Relaxed point defects in SbCa2Rb3O6 (C2/m)

Each is one defect in a periodic cell, named by the atoms that it adds and removes. Nearby atoms may have rearranged, and its site needn't be the most stable one. Unless it was free, the lattice is the bulk crystal's, which may come from another functional.

O in place of one Rb atom (Ca8O25Rb11Sb4, charge -3), loosely relaxed in r2SCAN:
48
Lattice="4.9254 -5.1209 -6.4133 4.9254 5.1209 -6.4133 6.9097 -5.1209 6.4165" pbc="T T T"
Rb 8.964 -1.645 -9.593
O 10.033 -3.615 -7.467
O 7.033 -1.595 -7.475
O 9.533 -0.114 -7.407
O 6.806 1.208 -7.217
Ca 7.91 -3.521 -6.412
Ca 13.877 -3.385 -6.386
Ca 10.843 -1.704 -6.395
Sb 10.932 -5.05 -6.286
Sb 7.838 -0.148 -6.268
O 15.085 -5.201 -5.437
O 5.797 -3.722 -5.415
O 5.77 3.583 -5.381
O 11.801 -3.545 -5.262
O 8.747 1.39 -5.258
O 9.245 -4.991 -5.161
O 8.709 -1.615 -5.189
O 6.147 -0.215 -5.1
Rb 7.004 -5.204 -3.432
Rb 12.831 -1.624 -3.362
Rb 9.906 -6.88 -3.266
Rb 13.529 -4.705 -3.254
Rb 9.929 -3.288 -3.175
Rb 6.22 -2.172 -3.159
Rb 3.893 -0.021 -3.238
Rb 6.858 1.693 -3.233
Rb 9.706 -0.05 -3.129
O 3.393 -2.491 -2.739
O 10.978 -8.777 -1.182
O 7.94 -6.589 -1.209
O 10.542 -5.083 -1.201
O 7.943 -3.626 -1.21
O 11.004 -1.541 -1.183
O 1.702 -0.008 -1.213
O 7.669 0.075 -1.091
O 5.221 -1.397 -0.851
Ca 3.012 -1.973 -0.653
Sb 8.82 -5.085 -0.116
Ca 8.836 -1.686 -0.052
Sb 11.862 -0.054 -0.074
Ca 11.817 -6.868 0.024
Ca 5.827 -3.456 -0.042
Ca 11.754 -3.446 0.052
O 9.674 -6.513 0.921
O 7.127 -5.046 1.04
O 9.645 -3.609 1.036
O 6.939 -1.362 1.261
Rb 7.931 -3.223 3.192

O in place of one Rb atom (Ca8O25Rb11Sb4, charge -2, atomic moments summing to 0.8 μB), loosely relaxed in r2SCAN:
48
Lattice="4.9254 -5.1209 -6.4133 4.9254 5.1209 -6.4133 6.9097 -5.1209 6.4165" pbc="T T T"
Rb 8.905 -1.727 -9.618
O 10.017 -3.626 -7.516
O 7.033 -1.547 -7.503
O 9.569 -0.116 -7.445
O 6.888 1.321 -7.352
Sb 10.904 -5.082 -6.362
Ca 7.897 -3.481 -6.428
Ca 13.865 -3.403 -6.395
Ca 10.852 -1.712 -6.406
Sb 7.864 -0.083 -6.349
O 15.086 -5.182 -5.385
O 5.795 -3.671 -5.385
O 5.813 3.613 -5.375
O 9.174 -5.084 -5.268
O 11.754 -3.598 -5.29
O 8.754 1.438 -5.303
O 8.709 -1.554 -5.224
O 6.158 -0.108 -5.195
Rb 9.869 -6.848 -3.258
Rb 6.753 -5.118 -3.261
Rb 13.29 -4.886 -3.275
Rb 12.777 -1.706 -3.308
Rb 9.883 -3.351 -3.213
Rb 6.66 -1.936 -3.206
Rb 3.902 -0.197 -3.204
Rb 9.807 -0.012 -3.181
Rb 6.886 1.742 -3.24
O 3.27 -2.711 -2.489
O 10.976 -8.766 -1.158
O 7.969 -6.583 -1.178
O 10.563 -5.092 -1.175
O 7.988 -3.625 -1.172
O 10.993 -1.519 -1.157
O 1.699 0.012 -1.201
O 7.674 0.047 -1.127
O 5.207 -1.411 -0.998
Ca 3 -1.836 -0.335
Sb 8.85 -5.101 -0.071
Ca 5.86 -3.429 -0.071
Ca 11.826 -6.854 0.001
Ca 11.799 -3.441 0.033
Ca 8.87 -1.695 -0.039
O 9.696 -6.554 0.983
O 7.148 -5.066 1.064
O 9.701 -3.634 1.078
O 6.874 -1.419 1.182
Rb 7.902 -3.273 3.176
Sb 6.932 -5.146 6.364

O in place of one Ca atom (Ca7O25Rb12Sb4, charge +2, atomic moments summing to 1.7 μB), loosely relaxed in r2SCAN:
48
Lattice="4.9254 -5.1209 -6.4133 4.9254 5.1209 -6.4133 6.9097 -5.1209 6.4165" pbc="T T T"
Rb 8.903 -1.78 -9.691
O 7.236 -1.424 -7.576
O 9.822 0.046 -7.632
O 10.01 -3.593 -7.47
O 7.036 1.41 -7.422
Sb 8.163 -0.02 -6.613
Sb 10.862 -5.081 -6.373
Ca 13.851 -3.454 -6.397
Ca 7.834 -3.364 -6.408
Ca 10.934 -1.726 -6.404
Sb 4.952 4.976 -6.388
O 4.522 -1.318 -5.805
O 15.089 -5.171 -5.292
O 9.143 -5.09 -5.272
O 5.783 -3.799 -5.278
O 11.782 -3.605 -5.281
O 8.763 -1.408 -5.314
O 8.74 1.416 -5.333
O 5.804 3.515 -5.307
O 5.273 -0.394 -5.152
Rb 9.818 -3.25 -3.313
Rb 6.816 1.621 -3.272
Rb 6.974 -5.192 -3.209
Rb 3.965 -3.362 -3.247
Rb 6.85 -1.772 -3.211
Rb 12.851 -1.783 -3.221
Rb 9.901 0.034 -3.219
Rb 9.881 -6.874 -3.137
Rb 12.705 -5.137 -3.071
Rb 3.712 0.084 -2.929
O 10.419 -4.93 -1.261
O 7.921 -3.516 -1.176
O 11.033 -8.879 -1.064
O 10.984 -1.52 -1.138
O 5.075 -1.442 -1.08
O 1.693 -0.072 -1.094
O 7.645 0.052 -1.128
O 8.122 -6.583 -0.988
Sb 8.816 -4.918 -0.121
Ca 11.771 -3.476 -0.081
Ca 5.951 -3.32 0.041
Ca 2.998 -1.701 0.046
Ca 8.851 -1.642 0.002
O 10.112 -6.538 1.136
O 7.274 -5.098 1.149
O 9.715 -3.615 1.085
O 6.793 -1.437 1.135
Rb 7.896 -3.256 3.306

O in place of one Ca atom (Ca7O25Rb12Sb4, charge -2), loosely relaxed in r2SCAN:
48
Lattice="4.9254 -5.1209 -6.4133 4.9254 5.1209 -6.4133 6.9097 -5.1209 6.4165" pbc="T T T"
Rb 8.954 -1.819 -9.693
O 7.253 -1.42 -7.633
O 7.098 1.498 -7.578
O 10.02 -3.611 -7.548
O 9.716 0.012 -7.529
Ca 7.83 -3.371 -6.497
Sb 4.974 5.046 -6.458
Sb 10.895 -5.082 -6.442
Ca 14.063 -3.31 -6.359
Ca 10.902 -1.691 -6.419
Sb 7.965 0.016 -6.445
Ca 4.959 1.557 -6.423
O 5.83 3.527 -5.367
O 15.098 -5.185 -5.292
O 9.187 -5.108 -5.306
O 5.918 -3.89 -5.305
O 11.767 -3.623 -5.315
O 8.796 -1.498 -5.328
O 8.853 1.524 -5.336
O 6.395 0.183 -5.242
Rb 6.694 -1.813 -3.526
Rb 6.997 -5.183 -3.259
Rb 9.79 -3.298 -3.314
Rb 3.988 -0.028 -3.307
Rb 4.004 -3.54 -3.199
Rb 9.776 -0.055 -3.223
Rb 6.993 1.791 -3.18
Rb 9.981 -6.928 -3.109
Rb 12.728 -5.173 -3.074
Rb 12.763 -1.865 -3.111
O 10.427 -4.946 -1.253
O 10.975 -9.011 -1.241
O 7.935 -3.518 -1.208
O 1.772 -0.067 -1.212
O 7.66 0.04 -1.163
O 8.058 -6.554 -1.13
O 11.007 -1.593 -1.105
O 5.098 -1.427 -1.147
Sb 8.811 -4.952 -0.117
Ca 5.925 -3.331 -0.035
Ca 3 -1.702 -0.023
Ca 8.903 -1.629 -0.048
O 10.676 -7.046 1.12
O 7.149 -5.015 1.068
O 9.706 -3.569 1.063
O 6.815 -1.437 1.099
O 9.339 -6.379 1.277
Rb 7.938 -3.363 3.263

O in place of one Ca atom (Ca7O25Rb12Sb4, charge -4), loosely relaxed in r2SCAN:
48
Lattice="4.9254 -5.1209 -6.4133 4.9254 5.1209 -6.4133 6.9097 -5.1209 6.4165" pbc="T T T"
Rb 8.303 1.151 -9.819
Rb 8.908 -1.912 -9.723
O 7.038 -1.505 -7.614
O 9.544 -0.029 -7.571
O 9.977 -3.606 -7.541
O 6.966 1.438 -7.537
Ca 7.897 -3.445 -6.534
Ca 10.897 -1.723 -6.458
Sb 7.844 -0.037 -6.459
Sb 10.817 -5.083 -6.346
Ca 4.759 -1.942 -6.035
O 5.94 -3.914 -5.657
O 15.26 -5.465 -5.459
O 8.726 -1.519 -5.382
O 5.845 3.485 -5.431
O 9.049 -5.122 -5.264
O 6.193 0.028 -5.346
O 8.727 1.44 -5.329
O 11.503 -3.632 -5.178
O 4.811 -2.173 -3.918
Rb 12.854 -1.885 -3.489
Rb 6.561 -4.851 -3.313
Rb 9.653 -3.326 -3.266
Rb 9.844 -0.033 -3.257
Rb 3.877 -0.027 -3.223
Rb 6.916 1.775 -3.166
Rb 7.003 -1.599 -3.128
Rb 9.764 -7.019 -2.985
Rb 12.438 -5.206 -3.018
O 7.769 -6.286 -1.356
O 11.018 -1.645 -1.354
O 1.769 -0.23 -1.385
O 11.101 -8.923 -1.315
O 10.437 -5.012 -1.271
O 7.898 -3.477 -1.143
O 7.507 0.028 -1.089
O 5.042 -1.419 -0.979
Sb 11.894 -0.169 -0.243
Sb 8.745 -5.006 -0.13
Ca 11.772 -3.484 -0.056
Ca 5.839 -3.364 -0.061
Ca 2.955 -1.758 -0.068
Ca 8.812 -1.564 -0.065
O 9.534 -6.386 0.94
O 9.653 -3.533 0.996
O 7.035 -5.028 1.084
O 6.751 -1.478 1.196
Rb 7.931 -3.364 3.132

O in place of one Ca atom (Ca7O25Rb12Sb4, charge +1, atomic moments summing to 0.9 μB), loosely relaxed in r2SCAN:
48
Lattice="4.9254 -5.1209 -6.4133 4.9254 5.1209 -6.4133 6.9097 -5.1209 6.4165" pbc="T T T"
Rb 8.909 -1.776 -9.731
O 7.254 -1.428 -7.616
O 9.823 0.052 -7.63
O 10.015 -3.59 -7.475
O 7.037 1.406 -7.439
Sb 8.155 -0.022 -6.623
Sb 10.862 -5.08 -6.381
Ca 7.809 -3.364 -6.403
Ca 13.906 -3.445 -6.431
Ca 10.94 -1.729 -6.402
O 4.58 -1.373 -5.707
O 9.15 -5.096 -5.271
O 15.064 -5.149 -5.279
O 11.774 -3.608 -5.281
O 8.741 -1.417 -5.331
O 8.725 1.41 -5.337
O 5.789 3.548 -5.344
O 5.841 -3.861 -5.223
O 5.334 -0.343 -5.107
Rb 3.971 -3.355 -3.289
Rb 9.8 -3.262 -3.31
Rb 6.826 1.609 -3.279
Rb 6.996 -5.235 -3.195
Rb 6.837 -1.792 -3.216
Rb 12.851 -1.776 -3.21
Rb 9.884 -0.011 -3.215
Rb 9.912 -6.902 -3.072
Rb 12.708 -5.124 -3.083
Rb 3.727 0.09 -2.937
O 10.411 -4.894 -1.271
O 7.905 -3.52 -1.155
O 10.952 -8.921 -1.146
O 10.989 -1.559 -1.135
O 5.067 -1.447 -1.076
O 1.709 -0.037 -1.119
O 7.631 0.049 -1.133
O 8.119 -6.579 -0.982
Sb 8.835 -4.918 -0.106
Ca 11.767 -3.464 -0.064
Ca 2.968 -1.686 0.044
Ca 8.868 -1.632 -0.007
Sb 11.823 -0.067 -0.03
Ca 5.948 -3.317 0.052
O 9.698 -3.589 1.101
O 6.79 -1.431 1.139
O 10.094 -6.513 1.155
O 7.274 -5.101 1.153
Rb 7.884 -3.257 3.341

O in place of one Ca atom (Ca7O25Rb12Sb4, charge -1, atomic moments summing to 0.9 μB), loosely relaxed in r2SCAN:
48
Lattice="4.9254 -5.1209 -6.4133 4.9254 5.1209 -6.4133 6.9097 -5.1209 6.4165" pbc="T T T"
Rb 8.944 -1.779 -9.656
O 7.222 -1.423 -7.614
O 9.691 0.036 -7.551
O 7.086 1.513 -7.575
O 10.004 -3.624 -7.545
Ca 7.805 -3.358 -6.46
Sb 10.864 -5.096 -6.432
Ca 13.886 -3.466 -6.427
Ca 10.863 -1.696 -6.432
Sb 7.935 0.019 -6.448
Ca 4.966 1.56 -6.436
Sb 4.963 5.051 -6.404
O 15.064 -5.177 -5.27
O 9.172 -5.108 -5.296
O 5.894 -3.881 -5.257
O 11.759 -3.623 -5.326
O 8.802 -1.472 -5.323
O 8.828 1.519 -5.33
O 5.809 3.526 -5.344
O 6.355 0.151 -5.231
Rb 6.8 -1.8 -3.405
Rb 9.813 -3.277 -3.321
Rb 4.04 -0.006 -3.281
Rb 9.854 -0.018 -3.253
Rb 6.988 -5.192 -3.242
Rb 3.983 -3.429 -3.245
Rb 6.991 1.797 -3.203
Rb 9.967 -6.901 -3.112
Rb 12.738 -5.147 -3.083
Rb 12.791 -1.793 -3.144
O 10.414 -4.931 -1.263
O 10.944 -8.943 -1.157
O 7.926 -3.524 -1.198
O 1.734 -0.049 -1.185
O 7.648 0.019 -1.161
O 8.065 -6.58 -1.08
O 10.993 -1.543 -1.103
O 5.084 -1.441 -1.143
Sb 8.813 -4.954 -0.137
Ca 5.912 -3.349 -0.02
Ca 2.984 -1.698 -0.018
Ca 8.893 -1.666 -0.021
O 10.838 -7.067 0.765
O 7.221 -5.078 1.099
O 9.705 -3.633 1.087
O 6.802 -1.444 1.099
O 9.59 -6.547 1.158
Rb 7.936 -3.313 3.314

O in place of one Ca atom (Ca7O25Rb12Sb4, charge -3, atomic moments summing to 0.9 μB), loosely relaxed in r2SCAN:
48
Lattice="4.9254 -5.1209 -6.4133 4.9254 5.1209 -6.4133 6.9097 -5.1209 6.4165" pbc="T T T"
Rb 8.255 1.342 -9.835
Rb 8.881 -1.912 -9.691
O 9.926 -3.636 -7.571
O 6.966 -1.488 -7.577
O 9.502 -0.011 -7.605
O 6.936 1.452 -7.536
Ca 7.879 -3.431 -6.52
Ca 10.878 -1.736 -6.469
Sb 7.824 -0.019 -6.45
Sb 10.783 -5.102 -6.372
O 5.893 -3.852 -5.613
O 15.218 -5.414 -5.384
O 8.728 -1.503 -5.389
O 5.808 3.532 -5.42
O 9.025 -5.143 -5.293
O 6.18 0.071 -5.309
O 8.716 1.453 -5.334
O 11.453 -3.639 -5.201
O 5.165 -2.405 -4.205
Rb 12.724 -1.835 -3.456
Rb 6.575 -4.88 -3.284
Rb 4.022 -0.191 -3.288
Rb 9.89 0.007 -3.292
Rb 9.686 -3.395 -3.226
Rb 9.752 -6.98 -3.076
Rb 12.477 -5.202 -3.084
Rb 7.16 -1.558 -3.076
Rb 6.927 1.806 -3.116
O 11.079 -8.892 -1.288
O 7.814 -6.312 -1.308
O 10.952 -1.608 -1.305
O 1.734 -0.172 -1.327
O 10.492 -5.092 -1.206
O 7.94 -3.505 -1.109
O 7.491 0.028 -1.066
O 5.018 -1.46 -1.05
Sb 11.835 -0.148 -0.2
Sb 8.769 -5.048 -0.076
Ca 5.84 -3.385 -0.072
Ca 2.927 -1.749 -0.056
Ca 11.769 -3.467 -0.03
Ca 8.801 -1.569 -0.02
Ca 11.659 -6.991 0.107
O 9.584 -6.422 1.034
O 9.672 -3.57 1.04
O 7.043 -5.051 1.091
O 6.701 -1.494 1.174
Rb 7.942 -3.382 3.146

O in place of one Sb atom (Ca8O25Rb12Sb3, charge -1, atomic moments summing to 1.7 μB), loosely relaxed in r2SCAN:
48
Lattice="4.9254 -5.1209 -6.4133 4.9254 5.1209 -6.4133 6.9097 -5.1209 6.4165" pbc="T T T"
Rb 8.887 -1.827 -9.657
O 7.042 -1.472 -7.575
O 9.58 -0.006 -7.614
O 7.015 1.472 -7.568
O 10.054 -3.629 -7.534
Ca 13.788 -3.388 -6.47
Sb 7.893 -0.011 -6.451
Sb 10.834 -5.114 -6.405
Ca 7.839 -3.431 -6.445
Ca 4.933 -1.736 -6.416
Ca 10.838 -1.71 -6.438
Ca 4.975 1.691 -6.31
O 14.958 -5.289 -5.439
O 9.133 -5.069 -5.305
O 11.706 -3.647 -5.266
O 8.797 -1.457 -5.34
O 6.217 -0.011 -5.319
O 8.784 1.436 -5.346
O 6 -3.216 -5.086
O 6.057 3.171 -5.025
Rb 9.718 -6.776 -3.288
Rb 6.795 -5.118 -3.303
Rb 3.906 -3.392 -3.306
Rb 9.793 -3.341 -3.259
Rb 4.128 -0.03 -3.284
Rb 6.993 -1.691 -3.187
Rb 9.956 0.014 -3.227
Rb 12.687 -5.149 -3.111
Rb 12.807 -1.738 -3.13
Rb 7.053 1.657 -3.14
O 10.694 -8.333 -1.396
O 2.209 -0.015 -1.422
O 7.983 -6.584 -1.096
O 10.554 -5.063 -1.124
O 7.979 -3.678 -1.123
O 5.109 -1.495 -1.096
O 7.651 -0.037 -1.044
O 10.771 -1.435 -0.912
Sb 8.86 -5.133 0.008
Ca 5.864 -3.448 -0.033
Ca 8.661 -1.842 0.045
Ca 2.923 -1.69 -0.017
O 11.068 -0.322 -0.047
O 9.703 -6.618 1.124
O 7.157 -5.121 1.146
O 9.7 -3.659 1.128
O 6.713 -1.493 1.159
Rb 7.91 -3.383 3.296

O in place of one Sb atom (Ca8O25Rb12Sb3, charge -3, atomic moments summing to 1.7 μB), loosely relaxed in r2SCAN:
48
Lattice="4.9254 -5.1209 -6.4133 4.9254 5.1209 -6.4133 6.9097 -5.1209 6.4165" pbc="T T T"
Rb 8.837 -1.78 -9.761
O 10.053 -3.645 -7.567
O 7.023 -1.514 -7.575
O 9.585 -0.036 -7.606
O 7.034 1.434 -7.576
Ca 7.903 -3.487 -6.575
Sb 7.884 -0.037 -6.453
Ca 13.848 -3.462 -6.382
Ca 10.834 -1.735 -6.411
O 5.44 -4.202 -5.755
O 9.087 -5.134 -5.39
O 8.765 -1.5 -5.353
O 8.78 1.411 -5.353
O 11.619 -3.652 -5.301
O 6.208 -0.051 -5.335
O 6.07 -3.171 -5.019
O 6.061 3.187 -5.045
O 14.5 -5.107 -4.943
Rb 4.172 -0.017 -3.361
Rb 9.678 -6.821 -3.303
Rb 9.712 -3.472 -3.258
Rb 3.896 -3.367 -3.268
Rb 6.75 -5.165 -3.241
Rb 7.042 1.641 -3.174
Rb 12.573 -5.144 -3.12
Rb 12.806 -1.785 -3.116
Rb 7.076 -1.696 -3.1
Rb 10.002 -0.025 -3.116
O 2.288 -0.015 -1.51
O 10.688 -8.287 -1.404
O 10.686 -1.938 -1.373
O 5.128 -1.519 -1.152
O 7.94 -6.584 -1.093
O 10.505 -5.138 -1.109
O 7.927 -3.694 -1.094
O 7.648 -0.02 -1.071
Ca 11.76 -6.832 -0.097
Ca 2.887 -1.692 -0.07
Sb 8.83 -5.134 0.016
Ca 5.9 -3.431 0.004
Ca 11.803 -3.342 -0.039
Ca 8.947 -1.691 0.025
Sb 5.914 -0.023 -0.016
O 9.706 -6.611 1.127
O 9.69 -3.673 1.133
O 6.694 -1.511 1.119
O 7.14 -5.146 1.17
Rb 7.892 -3.385 3.283

O in place of one Sb atom (Ca8O25Rb12Sb3, charge -5), loosely relaxed in r2SCAN:
48
Lattice="4.9254 -5.1209 -6.4133 4.9254 5.1209 -6.4133 6.9097 -5.1209 6.4165" pbc="T T T"
Rb 8.838 -1.792 -9.79
O 10.043 -3.655 -7.572
O 7.034 -1.534 -7.581
O 9.589 -0.037 -7.638
O 7.045 1.416 -7.621
Ca 7.757 -3.55 -6.542
Sb 7.892 -0.042 -6.473
Ca 13.915 -3.507 -6.376
Ca 10.818 -1.757 -6.438
O 5.565 -3.929 -5.642
O 9.044 -5.153 -5.413
O 8.812 -1.463 -5.367
O 6.233 -0.027 -5.373
O 8.795 1.409 -5.375
O 11.546 -3.65 -5.26
O 6.046 3.106 -5.061
O 14.423 -5.152 -4.911
O 6.233 -2.925 -4.781
Rb 6.703 -5.158 -3.38
Rb 3.925 -3.39 -3.357
Rb 4.225 -0.048 -3.373
Rb 9.627 -6.787 -3.281
Rb 9.653 -3.505 -3.266
Rb 7.063 1.641 -3.196
Rb 12.532 -5.181 -3.102
Rb 12.809 -1.834 -3.127
Rb 10.073 -0.01 -3.136
Rb 7.217 -1.574 -3.016
O 2.308 -0.082 -1.591
O 10.635 -8.284 -1.471
O 10.645 -1.965 -1.411
O 5.167 -1.521 -1.169
O 7.911 -6.575 -1.094
O 10.489 -5.149 -1.1
O 7.918 -3.701 -1.088
O 7.644 0.024 -1
Ca 11.793 -6.963 -0.051
Ca 2.823 -1.695 -0.1
Sb 8.825 -5.147 0.014
Ca 5.894 -3.429 -0.021
Ca 11.811 -3.348 -0.033
Sb 5.885 -0.019 -0.006
Ca 8.959 -1.667 0.067
O 9.69 -6.622 1.129
O 9.682 -3.684 1.138
O 6.638 -1.522 1.133
O 7.135 -5.151 1.172
Rb 7.909 -3.406 3.326

O in place of one Sb atom (Ca8O25Rb12Sb3, charge -2, atomic moments summing to 0.9 μB), loosely relaxed in r2SCAN:
48
Lattice="4.9254 -5.1209 -6.4133 4.9254 5.1209 -6.4133 6.9097 -5.1209 6.4165" pbc="T T T"
Rb 8.891 -1.849 -9.659
O 7.054 -1.473 -7.584
O 9.588 -0.004 -7.626
O 7.021 1.469 -7.578
O 10.086 -3.622 -7.544
Ca 7.779 -3.474 -6.468
Ca 13.832 -3.383 -6.498
Sb 7.902 -0.012 -6.457
Sb 10.841 -5.107 -6.404
Ca 10.838 -1.714 -6.433
Ca 4.981 1.699 -6.294
O 14.925 -5.311 -5.412
O 8.796 1.429 -5.35
O 9.132 -5.046 -5.322
O 11.713 -3.645 -5.26
O 8.807 -1.452 -5.342
O 6.233 -0.009 -5.332
O 5.982 -3.193 -5.076
O 6.072 3.149 -5.009
Rb 9.685 -6.737 -3.296
Rb 6.77 -5.103 -3.335
Rb 3.893 -3.4 -3.347
Rb 9.788 -3.324 -3.265
Rb 4.157 -0.041 -3.281
Rb 7.005 -1.678 -3.207
Rb 9.982 0.031 -3.187
Rb 12.665 -5.163 -3.094
Rb 12.814 -1.727 -3.097
Rb 7.084 1.649 -3.145
O 2.243 -0.044 -1.457
O 10.667 -8.262 -1.434
O 7.966 -6.566 -1.093
O 10.538 -5.027 -1.122
O 7.968 -3.673 -1.122
O 5.14 -1.496 -1.095
O 7.663 -0.035 -1.036
O 10.748 -1.497 -0.901
Ca 11.837 -6.89 -0.009
Sb 8.855 -5.127 0.014
Ca 5.86 -3.442 -0.03
Ca 2.904 -1.659 -0.048
O 11.071 -0.394 0.002
Ca 8.655 -1.844 0.058
O 9.698 -6.61 1.125
O 9.689 -3.659 1.147
O 7.151 -5.115 1.152
O 6.707 -1.487 1.17
Rb 7.91 -3.408 3.354

O in place of one Sb atom (Ca8O25Rb12Sb3, charge -4, atomic moments summing to 0.9 μB), loosely relaxed in r2SCAN:
48
Lattice="4.9254 -5.1209 -6.4133 4.9254 5.1209 -6.4133 6.9097 -5.1209 6.4165" pbc="T T T"
Rb 8.832 -1.791 -9.769
O 10.044 -3.655 -7.569
O 7.023 -1.529 -7.57
O 9.586 -0.038 -7.627
O 7.037 1.418 -7.599
Ca 7.798 -3.55 -6.569
Sb 7.889 -0.043 -6.463
Ca 13.863 -3.496 -6.35
Ca 10.817 -1.75 -6.427
O 5.526 -3.99 -5.711
O 9.062 -5.149 -5.397
O 8.792 -1.478 -5.358
O 6.222 -0.029 -5.35
O 8.787 1.411 -5.364
O 11.583 -3.651 -5.282
O 6.058 3.167 -5.063
O 14.449 -5.144 -4.923
O 6.166 -2.997 -4.876
Rb 4.211 -0.045 -3.369
Rb 9.659 -6.817 -3.299
Rb 6.738 -5.152 -3.302
Rb 9.693 -3.49 -3.266
Rb 3.9 -3.391 -3.329
Rb 7.045 1.649 -3.183
Rb 12.553 -5.172 -3.113
Rb 12.81 -1.816 -3.12
Rb 10.044 -0.019 -3.127
Rb 7.166 -1.632 -3.036
O 2.313 -0.074 -1.58
O 10.664 -8.281 -1.419
O 10.663 -1.954 -1.389
O 5.156 -1.524 -1.16
O 7.924 -6.582 -1.1
O 10.498 -5.149 -1.103
O 7.923 -3.7 -1.094
O 7.646 0.01 -1.035
Ca 11.764 -6.875 -0.064
Ca 2.867 -1.691 -0.12
Sb 8.824 -5.142 0.014
Ca 5.895 -3.433 -0.009
Ca 11.802 -3.342 -0.045
Sb 5.896 -0.022 -0.008
Ca 8.949 -1.674 0.057
O 9.69 -6.618 1.127
O 9.686 -3.682 1.133
O 6.66 -1.52 1.126
O 7.133 -5.15 1.167
Rb 7.91 -3.414 3.312

Rb in place of one O atom (Ca8O23Rb13Sb4, charge +1), loosely relaxed in r2SCAN:
48
Lattice="4.9254 -5.1209 -6.4133 4.9254 5.1209 -6.4133 6.9097 -5.1209 6.4165" pbc="T T T"
Rb 8.793 -1.76 -9.718
O 9.951 -3.436 -7.63
O 6.886 1.34 -7.59
O 6.928 -1.441 -7.541
O 9.432 0.005 -7.442
Ca 7.857 -3.201 -6.695
Sb 10.931 -5.07 -6.389
Ca 13.84 -3.398 -6.428
Ca 4.932 -1.7 -6.367
Ca 10.841 -1.727 -6.36
Sb 7.804 -0.014 -6.363
Ca 4.906 1.685 -6.389
O 15.127 -5.122 -5.335
O 5.927 -3.697 -5.273
O 11.882 -3.467 -5.257
O 8.693 -1.52 -5.287
O 8.651 1.561 -5.322
O 5.877 3.62 -5.316
O 6.153 -0.008 -5.23
Rb 8.196 -5.386 -4.707
Rb 3.822 -3.329 -3.373
Rb 12.827 -5.137 -3.269
Rb 12.85 -1.673 -3.292
Rb 6.924 -1.794 -3.179
Rb 4.07 0.016 -3.212
Rb 9.819 0.004 -3.219
Rb 6.92 1.847 -3.196
Rb 10.02 -3.251 -3.041
Rb 10.116 -7.048 -2.939
Rb 6.347 -5.003 -2.615
O 8.059 -6.566 -1.193
O 4.997 -1.669 -1.217
O 11.101 -8.775 -1.098
O 10.609 -5.121 -1.136
O 8.073 -3.618 -1.148
O 11.071 -1.475 -1.13
O 1.849 -0.017 -1.075
O 7.645 0.021 -1.125
Ca 2.887 -2.005 -0.458
Sb 8.895 -5.108 -0.033
Ca 8.903 -1.709 0.006
Sb 0.086 -0.019 0.001
Ca 5.899 -3.341 0.089
O 9.753 -6.585 1.075
O 7.182 -5.11 1.066
O 9.76 -3.652 1.088
O 6.923 -1.617 1.177
Rb 7.985 -3.456 3.157

Rb in place of one O atom (Ca8O23Rb13Sb4, charge +3), loosely relaxed in r2SCAN:
48
Lattice="4.9254 -5.1209 -6.4133 4.9254 5.1209 -6.4133 6.9097 -5.1209 6.4165" pbc="T T T"
Rb 8.818 -1.782 -9.706
O 6.918 -1.393 -7.603
O 6.91 1.372 -7.611
O 9.503 0 -7.49
O 9.934 -3.739 -7.372
Ca 7.721 -3.172 -6.745
Sb 5.019 -5.126 -6.389
Ca 13.908 -3.393 -6.379
Ca 4.91 -1.669 -6.365
Sb 7.823 -0.004 -6.417
Ca 4.906 1.66 -6.369
Ca 10.815 -1.717 -6.345
O 8.678 -1.539 -5.351
O 8.669 1.547 -5.361
O 15.136 -5.127 -5.277
O 5.946 -3.671 -5.289
O 11.681 -3.709 -5.346
O 6.171 -0.003 -5.26
O 5.95 3.66 -5.296
Rb 8.571 -5.165 -4.889
Rb 3.886 -3.345 -3.302
Rb 6.895 -1.825 -3.271
Rb 12.825 -1.721 -3.26
Rb 9.861 -0.001 -3.266
Rb 6.896 1.827 -3.275
Rb 12.792 -5.129 -3.245
Rb 4.001 0.001 -3.23
Rb 10.017 -7.062 -2.887
Rb 9.998 -3.196 -2.906
Rb 6.476 -5.116 -2.77
O 7.84 0.001 -1.284
O 11.071 -8.766 -1.056
O 8.012 -6.616 -1.092
O 10.555 -5.123 -1.105
O 8.01 -3.625 -1.088
O 11.069 -1.485 -1.061
O 1.804 -0.001 -1.129
O 5.006 -1.376 -0.96
Ca 2.786 -1.961 -0.367
Sb 6.239 0.003 -0.23
Sb 8.855 -5.121 0.018
Ca 8.982 -1.731 0.03
Ca 5.885 -3.401 0.072
O 9.731 -6.595 1.124
O 7.136 -5.121 1.118
O 9.73 -3.648 1.125
O 6.742 -1.407 1.07
Rb 7.909 -3.412 3.163

Rb in place of one O atom (Ca8O23Rb13Sb4, charge -1), loosely relaxed in r2SCAN:
48
Lattice="4.9254 -5.1209 -6.4133 4.9254 5.1209 -6.4133 6.9097 -5.1209 6.4165" pbc="T T T"
Rb 8.768 -1.843 -9.646
O 10.178 -3.346 -7.765
O 6.978 -1.615 -7.459
O 9.505 -0.075 -7.512
O 6.947 1.348 -7.479
Ca 8.257 -3.602 -6.791
Ca 13.913 -3.348 -6.391
Ca 10.888 -1.696 -6.382
Sb 7.856 -0.086 -6.371
Sb 11.018 -5.052 -6.307
O 8.707 -1.555 -5.275
O 6.141 -0.139 -5.274
O 8.728 1.403 -5.302
O 5.73 3.375 -5.259
O 14.958 -5.17 -5.206
O 11.861 -3.476 -5.181
O 8.202 -4.889 -4.977
Rb 6.218 -2.89 -5
Rb 9.699 -6.721 -3.399
Rb 9.784 -3.348 -3.343
Rb 4.145 -0.068 -3.283
Rb 7.009 1.734 -3.267
Rb 12.804 -5.148 -3.235
Rb 12.853 -1.755 -3.228
Rb 10.007 0.058 -3.243
Rb 3.753 -3.413 -3.017
Rb 6.609 -5.276 -2.919
Rb 7.226 -1.559 -2.695
O 2.053 -0.11 -1.375
O 10.847 -8.473 -1.287
O 10.466 -4.955 -1.274
O 5.019 -1.82 -1.301
O 8.037 -6.555 -1.081
O 7.962 -3.618 -1.087
O 10.932 -1.557 -1.149
O 7.811 0.089 -0.958
Ca 11.62 -6.573 -0.448
Sb 8.844 -5.07 -0.004
Ca 11.83 -3.469 -0.009
Ca 5.873 -3.403 0.04
Ca 2.962 -1.638 0.037
Sb 11.789 -0.206 0.025
Ca 8.896 -1.744 0.111
O 9.848 -6.524 1.038
O 9.758 -3.663 1.106
O 7.191 -5.117 1.154
O 6.906 -1.628 1.218
Rb 7.928 -3.423 3.264
